Relaxed structures from a DFT study of an O vacancy near the interface of amorphous HfO2 on amorphous InGaZn4O7

They can include metastable forms and reference structures, such as a clean host or a free molecule. Learned potentials proposed many of the starting structures, and made any amorphous part.

A periodic cell (Ga11Hf40In11O156Zn44), relaxed in HSE06:
262
Lattice="11 0 0 0 11 0 0 0 26.5684" pbc="T T T"
O 4.377 8.615 0.125
O 10.936 7.107 0.541
O 2.943 6.475 0.648
In 1.474 2.501 0.858
O 6.768 8.963 0.905
O 9.712 9.492 0.873
Zn 7.343 7.099 1.11
Zn 0.162 10.778 1.061
O 6.169 5.543 1.314
Zn 5.909 1.784 1.409
Zn 2.859 8.368 1.44
O 1.284 4.466 1.464
O 1.862 9.964 1.512
O 5.158 10.974 1.509
In 7.982 10.501 1.562
O 10.877 1.573 2.025
Zn 4.423 6.034 1.964
Zn 3.324 0.064 2.177
Zn 10.176 7.913 2.182
O 7.832 1.421 2.286
O 2.635 1.869 2.478
Zn 5.538 9.149 2.5
O 5.416 3.22 2.576
O 8.909 4.112 2.686
Zn 6.928 4.367 2.699
Ga 9.313 2.352 2.766
O 8.439 7.23 2.782
O 4.233 7.81 2.87
Zn 1.492 5.171 3.205
O 3.472 5.421 3.609
O 7.061 9.943 3.564
Zn 0.999 1.849 3.731
In 3.759 3.212 3.731
O 0.131 6.504 3.656
O 10.271 9.166 3.92
O 4.006 10.582 4.02
In 9.063 5.692 4.129
Zn 5.809 0.227 4.394
O 1.751 3.533 4.432
Zn 8.224 8.651 4.413
O 9.981 1.877 4.5
O 7.112 4.875 4.617
Ga 3.638 7.051 4.601
O 2.202 8.352 4.595
Zn 10.149 10.939 4.729
Ga 0.415 7.948 4.775
O 5.04 2.08 5.037
O 1.296 0.303 5.108
Ga 2.757 10.029 5.177
Zn 6.391 3.366 5.504
O 8.306 7.184 5.673
O 5.078 7.397 5.689
Zn 1.073 4.68 5.913
O 10.073 4.959 5.864
Zn 9.596 3.06 6.104
Zn 6.551 6.149 6.078
O 8.923 10.435 6.128
O 2.405 6.091 6.261
O 6.05 10.851 6.379
O 0.099 7.928 6.578
Ga 1.212 1.341 6.666
O 7.802 2.432 6.742
Zn 4.705 1.296 6.768
Zn 5.396 8.988 6.751
O 0.491 2.987 6.924
O 5.409 4.535 6.888
O 3.335 9.502 6.883
Ga 7.709 0.522 6.973
In 9.496 6.563 7.339
O 2.883 1.119 7.413
Zn 10.205 9.573 7.363
Zn 3.738 5.289 7.463
Zn 2.012 7.652 7.554
O 0.143 0.298 7.738
O 7.679 5.527 8.003
In 6.623 3.67 8.43
O 6.378 8.341 8.362
O 5.296 2.034 8.469
Ga 2.699 10.452 8.471
Zn 0.689 3.893 8.72
O 9.403 8.406 8.742
O 7.746 0.285 8.777
O 2.663 4.124 8.838
O 10.701 5.561 8.763
O 3.524 6.879 8.844
O 1.489 9.09 8.825
Zn 3.367 2.347 9.204
Zn 4.662 8.34 9.446
Ga 0.288 0.929 9.47
In 6.803 6.464 9.623
O 4.22 10.228 9.6
Zn 5.693 0.639 9.748
O 10.754 2.604 9.838
In 7.704 9.374 9.789
O 2.087 0.766 9.851
O 5.42 4.892 10.03
In 10.944 8.947 10.26
Zn 8.288 1.359 10.443
O 7.406 3.126 10.418
In 3.372 5.479 10.417
O 10.161 10.88 10.414
Ga 10.342 5.9 10.516
O 8.472 6.115 10.905
O 6.054 7.963 10.86
O 4.234 1.958 10.974
O 0.54 7.162 11.026
O 6.927 10.986 11.116
Zn 5.598 3.35 11.375
O 8.918 8.874 11.484
In 3.341 10.901 11.523
Zn 8.462 4.26 11.653
Zn 10.824 2.656 11.793
O 10.45 4.568 11.785
O 2.481 4.422 11.939
O 1.617 9.757 11.948
O 3.698 6.864 12.099
Zn 2 7.861 12.182
Zn 9.417 10.619 12.24
O 9.11 1.613 12.313
Zn 2.835 2.564 12.381
Zn 8.304 7.384 12.536
Ga 5.154 7.916 12.556
O 4.726 9.709 12.61
O 1.055 1.786 12.965
Zn 6.373 10.785 12.959
O 5.143 3.964 13.192
O 3.767 0.948 13.416
O 6.54 7.028 13.428
Zn 0.29 5.236 13.526
O 8.188 4.117 13.594
Zn 3.377 5.076 13.569
Zn 1.048 10.817 13.661
O 6.575 1.605 13.827
O 1.354 7.077 13.815
Ga 8.294 2.282 13.878
Zn 6.463 5.095 13.946
O 9.526 6.633 13.931
O 10.185 9.962 13.887
O 7.153 9.591 14.317
O 2.93 3.149 14.448
Zn 10.742 8.111 14.35
Zn 4.064 10.255 14.609
Hf 4.821 2.241 14.683
O 4.503 8.203 14.76
Hf 1.107 2.659 14.947
O 2.178 9.713 14.896
O 9.348 1.589 15.223
Hf 9.147 5.311 15.435
O 3.108 5.739 15.42
Hf 2.559 7.692 15.42
Hf 8.743 10.323 15.391
Hf 6.476 7.881 15.535
O 1.001 0.851 15.567
O 7.219 5.91 15.63
O 4.758 0.679 16.013
O 5.069 3.755 16.066
O 8.476 8.348 16.119
O 0.638 7.939 16.186
O 8.137 3.771 16.264
O 7.528 0.477 16.537
O 10.258 10.004 16.623
O 1.68 3.368 16.767
Hf 1.316 10.278 16.866
O 5.363 6.585 17.035
O 5.869 9.114 17.029
Hf 3.318 4.611 17.097
O 9.784 6.036 17.167
O 2.885 8.78 17.196
Hf 8.69 2.075 17.259
Hf 6.526 4.716 17.413
Hf 10.102 8.055 17.493
Hf 5.831 0.08 17.668
O 1.917 0.736 18.054
O 10.181 3.514 18.087
Hf 4.444 7.931 18.196
O 10.125 1.036 18.298
O 2.929 6.216 18.279
O 7.203 2.883 18.364
Hf 0.857 2.317 18.508
O 4.82 4.272 18.499
O 0.313 9.422 18.657
O 7.632 5.814 18.761
O 8.729 8.681 18.923
O 7.484 0.32 18.998
O 4.712 9.89 18.965
O 5.058 1.488 19.21
O 2.283 3.794 19.174
Hf 9.49 5.091 19.219
O 0.292 6.898 19.342
Hf 9.34 10.614 19.58
O 5.612 7.44 19.841
Hf 4.143 3.221 20.087
Hf 1.825 5.681 20.058
Hf 7.171 1.988 20.343
Hf 7.634 7.703 20.3
O 8.609 3.642 20.415
Hf 1.046 8.763 20.377
O 0.605 1.999 20.516
O 2.751 7.567 20.585
O 2.369 10.31 20.559
Hf 4.325 10.97 20.555
O 10.919 4.681 20.72
O 8.959 1.129 20.852
O 8.962 6.415 20.927
O 5.851 3.415 21.107
O 10.852 10.34 21.062
O 3.297 1.661 21.182
O 3.517 4.973 21.173
O 8.324 9.521 21.286
O 6.129 0.51 21.426
Hf 9.996 2.733 21.575
Hf 4.665 7.399 21.673
Hf 1.553 0.705 21.839
O 4.681 9.45 21.901
O 10.926 7.993 22.071
O 6.684 7.991 22.164
O 1.375 5.956 22.302
Hf 10.2 5.895 22.459
O 5.702 5.888 22.632
O 7.794 2.522 22.665
Hf 6.56 10.045 22.73
Hf 9.851 9.859 22.85
O 10.82 1.164 22.942
O 1.706 3.275 22.985
Hf 6.508 4.076 22.966
O 1.626 9.724 23.002
Hf 2.929 4.698 23.133
O 10.267 3.948 23.19
O 8.241 5.495 23.419
O 3.527 7.273 23.353
Hf 1.5 7.714 23.471
O 4.591 3.493 23.632
O 8.255 10.887 23.561
O 2.335 1.001 23.779
O 8.803 8.277 23.792
Hf 7.085 7.078 24.098
O 5.707 0.589 24.227
Hf 0.52 2.469 24.498
O 10.928 6.719 24.469
O 6.025 8.888 24.501
Hf 7.728 1.513 24.647
O 10.771 9.654 24.724
Hf 4.038 1.89 24.85
Zn 9.116 4.144 24.886
O 2.431 5.683 24.858
O 7.161 3.586 24.957
Hf 1.826 10.436 24.992
O 9.517 2.103 25.094
O 5.572 6.119 25.248
O 2.132 8.418 25.279
Hf 3.884 7.165 25.466
O 2.378 2.9 25.605
Hf 9.831 8.093 25.643
O 3.647 0.027 25.748
O 10.964 4.109 25.729
O 8.175 6.989 25.903
O 0.8 0.874 26.046
Hf 5.54 10.183 26.065
O 7.265 0.388 26.31
Zn 5.892 4.404 26.261
O 5.102 2.598 26.361
Hf 1.076 5.63 26.405

A periodic cell (Ga11Hf40In11O156Zn44, charge +1, net moment 1 μB), relaxed in HSE06:
262
Lattice="11 0 0 0 11 0 0 0 26.5684" pbc="T T T"
O 4.38 8.578 0.181
O 10.944 7.082 0.527
O 2.96 6.441 0.642
O 9.725 9.465 0.834
In 1.47 2.467 0.868
O 6.761 8.931 0.942
Zn 7.354 7.068 1.12
Zn 0.187 10.741 1.056
O 6.178 5.513 1.298
Zn 5.906 1.768 1.443
O 1.28 4.436 1.469
Zn 2.866 8.324 1.499
O 1.871 9.925 1.53
O 5.159 10.957 1.514
In 7.994 10.465 1.561
O 10.875 1.54 2.011
Zn 4.437 5.996 1.984
Zn 3.323 0.033 2.204
O 7.841 1.404 2.217
Zn 10.183 7.882 2.187
O 2.634 1.838 2.484
O 5.396 3.212 2.574
Zn 5.545 9.108 2.561
O 8.898 4.089 2.694
Zn 6.918 4.344 2.71
Ga 9.31 2.329 2.757
O 8.443 7.214 2.782
O 4.236 7.766 2.903
Zn 1.484 5.144 3.216
O 3.465 5.38 3.604
O 7.062 9.944 3.581
Zn 0.988 1.819 3.735
In 3.75 3.185 3.749
O 0.124 6.487 3.658
O 10.263 9.147 3.923
O 3.998 10.551 4.038
In 9.05 5.677 4.136
O 1.734 3.502 4.431
Zn 5.789 0.187 4.452
O 9.964 1.852 4.491
Zn 8.229 8.662 4.45
O 7.096 4.865 4.623
Ga 3.598 6.995 4.646
O 2.187 8.339 4.582
Zn 10.148 10.918 4.744
Ga 0.408 7.929 4.787
O 1.281 0.289 5.12
O 5.037 2.064 5.054
Ga 2.735 10.006 5.189
Zn 6.391 3.355 5.529
O 8.3 7.173 5.682
O 5.048 7.376 5.718
Zn 1.061 4.66 5.905
O 10.059 4.944 5.872
Zn 9.581 3.039 6.105
Zn 6.534 6.144 6.082
O 8.903 10.4 6.129
O 2.4 6.077 6.195
O 6.005 10.828 6.429
O 0.103 7.926 6.599
Ga 1.203 1.329 6.679
O 7.789 2.404 6.746
Zn 4.697 1.318 6.802
O 0.478 2.977 6.93
O 5.394 4.514 6.908
Zn 5.31 8.939 6.851
O 3.256 9.48 6.913
Ga 7.689 0.493 6.968
In 9.484 6.554 7.343
O 2.873 1.118 7.429
Zn 3.732 5.324 7.446
Zn 10.188 9.559 7.392
Zn 2.002 7.682 7.571
O 0.123 0.285 7.746
O 7.664 5.536 8.019
O 5.267 2.049 8.533
In 6.6 3.695 8.471
O 6.277 8.342 8.451
Ga 2.666 10.454 8.507
Zn 0.655 3.905 8.718
O 3.498 6.892 8.742
O 7.713 0.268 8.776
O 10.72 5.607 8.769
O 9.386 8.414 8.785
O 2.622 4.161 8.873
O 1.461 9.096 8.923
Zn 3.331 2.378 9.206
Ga 0.241 0.937 9.472
Zn 5.769 0.534 9.62
In 6.776 6.529 9.616
O 4.2 10.263 9.63
Zn 4.564 8.322 9.675
O 2.043 0.79 9.849
O 10.681 2.617 9.809
In 7.725 9.387 9.866
O 5.392 4.965 10.069
In 10.903 8.972 10.339
In 3.327 5.569 10.389
Zn 8.296 1.397 10.492
O 7.375 3.162 10.472
Ga 10.309 5.946 10.504
O 10.119 10.947 10.483
O 8.463 6.176 10.895
O 6.289 8.084 10.952
O 6.947 0.066 11.121
O 4.04 2.142 11.052
O 0.497 7.172 11.168
Zn 5.538 3.381 11.368
In 3.315 0.046 11.521
O 3.779 7.386 11.526
O 9.012 8.919 11.543
Zn 8.399 4.366 11.687
Zn 10.729 2.663 11.756
O 10.415 4.581 11.768
O 2.42 4.715 12.054
O 1.596 9.889 12.066
Zn 2.07 7.998 12.191
O 9.087 1.649 12.423
Zn 2.699 2.747 12.402
Zn 9.426 10.648 12.378
Ga 5.21 8.098 12.532
Zn 8.3 7.448 12.556
O 4.773 9.912 12.587
O 0.988 1.904 12.965
Zn 6.446 10.922 12.974
O 5.019 3.961 13.219
Zn 0.435 5.553 13.204
O 3.651 1.023 13.446
O 6.522 7.001 13.43
O 8.099 4.308 13.637
Zn 3.234 4.993 13.784
O 9.721 6.59 13.844
Zn 1.028 10.757 13.758
O 6.618 1.74 13.866
Ga 8.332 2.47 13.931
Zn 6.321 5.112 13.923
O 1.593 7.17 13.857
O 7.193 9.474 14.087
O 10.104 9.93 14.057
Zn 10.874 8.111 14.391
O 2.821 3.166 14.542
O 4.443 8.217 14.471
Zn 3.996 10.341 14.51
Hf 4.755 2.257 14.638
Hf 0.889 2.596 14.94
O 2.227 9.698 15.098
O 9.775 2.407 15.159
O 0.925 0.777 15.526
O 3.095 5.705 15.55
Hf 8.825 5.77 15.511
Hf 6.234 7.879 15.463
Hf 2.715 7.712 15.647
Hf 8.526 9.91 15.556
O 6.754 5.881 15.794
O 4.87 0.643 15.917
O 8.505 7.798 15.868
O 4.963 3.648 16.157
O 0.694 7.776 16.206
O 7.841 0.699 16.262
O 8.165 3.969 16.321
O 6.685 9.437 16.673
O 10.151 9.752 16.708
O 1.518 3.312 16.783
O 4.781 7.37 16.832
Hf 1.217 10.315 16.946
Hf 8.92 2.219 17.105
Hf 3.198 4.443 17.102
O 9.792 5.932 17.291
Hf 6.05 0.137 17.513
Hf 6.505 4.469 17.467
O 2.637 8.845 17.479
Hf 10.325 7.861 17.659
O 1.999 0.746 18.037
O 10.252 0.966 18.138
O 10.195 3.462 18.221
O 7.273 2.736 18.26
O 2.813 6.104 18.268
O 4.766 4.304 18.529
Hf 4.036 7.894 18.541
Hf 0.88 2.27 18.551
O 7.5 5.684 18.74
O 4.873 9.866 18.703
O 8.726 8.556 18.79
O 0.272 9.459 18.767
O 7.58 0.225 18.891
O 5.147 1.497 19.156
O 2.297 3.728 19.191
Hf 9.362 5.006 19.252
O 0.394 6.987 19.361
Hf 9.417 10.516 19.476
O 5.616 7.436 19.836
Hf 4.184 3.189 20.116
Hf 1.814 5.592 20.087
Hf 7.207 1.886 20.273
Hf 7.647 7.728 20.264
O 8.56 3.572 20.439
O 2.882 7.542 20.445
Hf 1.097 8.752 20.442
O 2.443 10.27 20.446
Hf 4.382 10.93 20.362
O 0.634 1.971 20.551
O 9.012 1.061 20.749
O 10.902 4.695 20.688
O 8.947 6.391 20.883
O 3.356 1.579 21.118
O 5.909 3.342 21.091
O 8.497 9.42 21.139
O 10.934 10.341 21.085
O 3.542 4.943 21.157
O 6.156 0.439 21.332
Hf 9.988 2.65 21.592
Hf 4.742 7.385 21.7
Hf 1.609 0.636 21.816
O 4.659 9.451 21.806
O 10.939 7.967 22.079
O 6.705 8.057 22.173
O 1.413 5.97 22.252
Hf 10.205 5.873 22.442
O 5.79 5.866 22.601
O 7.861 2.449 22.658
Hf 9.815 9.809 22.79
Hf 6.394 10.099 22.815
O 10.865 1.15 22.927
Hf 6.582 4.03 22.94
O 1.762 9.656 22.927
O 1.785 3.313 23.024
Hf 3.007 4.732 23.148
O 10.303 3.92 23.159
O 3.538 7.203 23.318
O 8.276 5.469 23.402
Hf 1.498 7.681 23.506
O 8.211 10.833 23.48
O 4.647 3.486 23.62
O 2.355 0.989 23.748
O 8.81 8.245 23.783
Hf 7.104 7.061 24.083
O 5.697 0.555 24.176
Hf 0.578 2.446 24.48
O 10.922 6.671 24.457
O 5.923 8.824 24.517
Hf 7.779 1.464 24.647
O 10.844 9.565 24.627
Hf 4.055 1.892 24.855
O 7.214 3.541 24.929
Zn 9.167 4.102 24.877
O 2.429 5.694 24.855
Hf 1.863 10.414 24.953
O 9.561 2.046 25.067
O 5.583 6.074 25.216
O 2.191 8.411 25.27
Hf 3.916 7.155 25.479
O 2.417 2.864 25.63
Hf 9.841 8.072 25.635
O 3.668 0.01 25.726
O -0.001 4.065 25.717
O 8.173 6.989 25.893
O 0.83 0.829 26.018
Hf 5.529 10.136 26.129
Zn 5.937 4.376 26.245
O 7.296 0.286 26.252
O 5.176 2.549 26.335
Hf 1.094 5.602 26.422

A periodic cell (Ga11Hf40In11O157Zn44), relaxed in r2SCAN:
263
Lattice="11 0 0 0 11 0 0 0 26.5684" pbc="T T T"
O 4.383 8.578 0.2
O 10.945 7.085 0.551
O 2.952 6.447 0.676
O 9.715 9.468 0.835
In 1.421 2.482 0.852
O 6.766 8.937 0.937
Zn 7.339 7.073 1.126
Zn 0.168 10.741 1.056
O 6.167 5.517 1.313
Zn 5.881 1.767 1.447
O 1.275 4.448 1.496
Zn 2.851 8.328 1.501
O 1.855 9.927 1.532
O 5.151 10.953 1.534
In 7.991 10.481 1.582
O 10.829 1.536 2.024
Zn 4.425 5.989 1.996
Zn 3.309 0.038 2.188
Zn 10.157 7.899 2.181
O 7.789 1.423 2.273
O 2.594 1.838 2.484
Zn 5.538 9.105 2.536
O 5.36 3.23 2.564
O 8.873 4.106 2.7
Zn 6.896 4.341 2.715
Ga 9.277 2.342 2.783
O 8.416 7.244 2.784
O 4.236 7.772 2.911
Zn 1.448 5.16 3.239
O 3.431 5.4 3.627
O 7.035 9.956 3.586
Zn 0.961 1.828 3.727
In 3.706 3.199 3.743
O 0.097 6.503 3.654
O 10.246 9.171 3.903
O 3.965 10.578 4.04
In 9.013 5.711 4.138
Zn 5.766 0.231 4.39
O 9.939 1.87 4.521
O 1.692 3.512 4.457
Zn 8.207 8.725 4.509
O 7.053 4.887 4.63
Ga 3.588 7.021 4.643
O 2.173 8.351 4.574
Zn 10.139 10.932 4.736
Ga 0.387 7.952 4.771
O 5.01 2.067 5.035
O 1.242 0.297 5.117
Ga 2.708 10.024 5.194
Zn 6.342 3.372 5.509
O 8.255 7.2 5.682
O 5.024 7.382 5.737
Zn 1.03 4.694 5.933
O 10.028 4.971 5.875
Zn 9.542 3.076 6.116
Zn 6.506 6.149 6.117
O 8.866 10.365 6.089
O 2.367 6.103 6.264
O 5.974 10.851 6.387
O 0.078 7.944 6.578
Ga 1.145 1.366 6.665
O 7.749 2.421 6.722
Zn 4.633 1.315 6.767
Zn 5.327 8.992 6.755
Ga 7.673 0.501 6.919
O 0.437 3.018 6.946
O 5.326 4.517 6.9
O 3.244 9.489 6.916
In 9.446 6.594 7.349
O 2.815 1.135 7.416
Zn 10.194 9.573 7.4
Zn 3.682 5.316 7.506
Zn 1.946 7.684 7.585
O 0.026 0.339 7.714
O 7.605 5.536 7.976
O 6.309 8.36 8.357
O 5.176 2.054 8.496
In 6.555 3.669 8.452
Ga 2.603 10.473 8.495
O 7.677 0.286 8.724
Zn 0.608 3.916 8.75
O 10.664 5.608 8.766
O 9.367 8.406 8.751
O 2.574 4.187 8.897
O 3.447 6.932 8.857
O 1.366 9.128 8.863
Zn 3.258 2.386 9.22
Zn 5.714 0.557 9.55
Ga 0.152 0.94 9.467
Zn 4.603 8.383 9.458
In 6.72 6.491 9.605
O 4.138 10.271 9.617
O 1.97 0.796 9.841
O 10.634 2.63 9.825
In 7.699 9.39 9.791
O 5.319 4.935 10.046
O 7.323 3.123 10.443
In 10.887 9.019 10.408
Zn 8.259 1.343 10.499
In 3.259 5.551 10.476
Ga 10.245 5.952 10.504
O 10.001 10.954 10.458
O 8.38 6.135 10.896
O 6.057 8.045 10.86
O 6.808 0.041 11.038
O 3.974 2.168 11.059
O 0.496 7.153 11.124
Zn 5.513 3.374 11.379
In 3.264 0.032 11.534
O 8.934 8.863 11.465
Zn 8.368 4.287 11.675
O 10.365 4.556 11.735
Zn 10.666 2.612 11.785
O 1.541 9.834 11.98
O 2.222 4.668 12.087
O 3.703 6.987 12.08
Zn 2.031 7.985 12.217
O 9.011 1.619 12.395
Zn 2.633 2.733 12.439
Ga 5.176 8.027 12.531
Zn 9.113 10.551 12.498
Zn 8.252 7.441 12.556
O 4.672 9.796 12.662
Zn 6.229 0.052 12.882
O 0.925 1.872 13.022
Zn 0.426 5.531 13.11
O 5.019 4.086 13.171
O 3.661 1.004 13.43
O 6.501 7.143 13.512
O 8.131 4.21 13.62
Zn 3.329 5.143 13.662
O 7.559 9.98 13.748
Zn 0.943 10.859 13.746
O 6.497 1.821 13.784
O 9.58 6.659 13.753
O 1.409 7.147 13.846
Zn 6.401 5.118 13.939
Ga 8.286 2.359 13.971
O 10.19 9.963 14.04
Zn 10.707 8.139 14.325
O 2.793 3.248 14.465
Hf 4.701 2.325 14.643
Zn 4.006 10.342 14.62
O 10.893 4.491 14.76
O 4.475 8.289 14.875
Hf 0.845 2.693 14.999
O 2.168 9.739 14.969
O 9.646 2.052 15.218
Hf 9.175 5.418 15.365
O 3.152 5.792 15.502
Hf 2.542 7.738 15.505
Hf 8.462 10.07 15.515
O 0.941 0.837 15.644
O 7.031 5.806 15.679
Hf 6.279 7.713 15.665
O 8.539 7.999 15.91
O 4.757 0.741 15.96
O 5.037 3.754 16.084
O 0.594 8.001 16.195
O 7.615 0.786 16.294
O 8.215 3.877 16.346
O 6.587 9.508 16.505
O 10.047 9.991 16.733
O 1.716 3.245 16.827
Hf 1.181 10.273 16.879
Hf 3.291 4.491 17.057
Hf 8.856 2.146 17.202
O 9.805 5.973 17.226
O 5.29 6.867 17.208
O 2.78 8.732 17.334
Hf 5.971 0.178 17.51
Hf 6.576 4.639 17.461
Hf 10.044 7.966 17.472
O 1.979 0.608 18.104
O 10.287 3.495 18.174
O 10.242 1.009 18.28
O 7.262 2.859 18.339
O 2.82 6.067 18.273
Hf 0.94 2.219 18.538
O 4.814 4.257 18.507
Hf 4.085 7.759 18.519
O 0.21 9.349 18.7
O 4.901 9.786 18.701
O 7.604 0.318 18.841
O 7.631 5.771 18.796
O 8.625 8.602 18.823
O 5.118 1.459 19.125
Hf 9.53 5.059 19.228
O 2.314 3.688 19.272
O 0.323 6.827 19.407
Hf 9.398 10.521 19.487
O 5.621 7.372 19.894
Hf 4.2 3.159 20.096
Hf 1.827 5.542 20.114
Hf 7.24 1.928 20.28
Hf 7.644 7.65 20.293
Hf 4.378 10.866 20.349
O 8.639 3.583 20.43
O 2.888 7.51 20.407
Hf 1.052 8.666 20.365
O 2.436 10.181 20.452
O 0.672 1.924 20.556
O 9.01 1.04 20.804
O 10.948 4.614 20.759
O 8.986 6.37 20.951
O 3.376 1.523 21.122
O 5.915 3.339 21.106
O 10.938 10.287 21.051
O 3.593 4.952 21.182
O 8.451 9.421 21.192
O 6.171 0.416 21.299
Hf 10.039 2.645 21.569
Hf 4.734 7.352 21.72
Hf 1.629 0.575 21.805
O 4.673 9.422 21.817
O 10.954 7.956 22.089
O 6.708 8.014 22.195
O 1.437 5.959 22.281
Hf 10.226 5.837 22.476
O 5.791 5.846 22.649
O 7.857 2.44 22.673
Hf 9.832 9.811 22.782
Hf 6.453 10.076 22.766
O 10.879 1.091 22.932
O 1.802 3.304 23.013
Hf 6.59 4.01 22.964
O 1.779 9.656 22.976
O 10.321 3.87 23.198
Hf 3.033 4.716 23.162
O 8.296 5.438 23.45
O 3.539 7.211 23.352
Hf 1.505 7.684 23.514
O 8.235 10.82 23.516
O 4.664 3.459 23.636
O 2.353 0.982 23.763
O 8.824 8.222 23.79
Hf 7.112 7.042 24.099
O 5.708 0.527 24.173
Hf 0.588 2.423 24.458
O 10.941 6.648 24.491
O 5.944 8.811 24.527
O 10.84 9.562 24.644
Hf 7.784 1.455 24.652
Hf 4.056 1.869 24.852
Zn 9.175 4.077 24.906
O 2.459 5.658 24.89
O 7.216 3.527 24.967
Hf 1.859 10.4 24.979
O 9.571 2.022 25.081
O 5.586 6.062 25.253
O 2.175 8.391 25.308
Hf 3.921 7.146 25.499
O 2.421 2.849 25.624
Hf 9.843 8.066 25.641
O 3.671 10.993 25.747
O 0.013 4.035 25.754
O 8.173 6.982 25.918
O 0.821 0.821 26.038
Hf 5.54 10.129 26.102
O 7.284 0.309 26.284
Zn 5.927 4.361 26.263
O 5.16 2.542 26.351
Hf 1.093 5.607 26.428
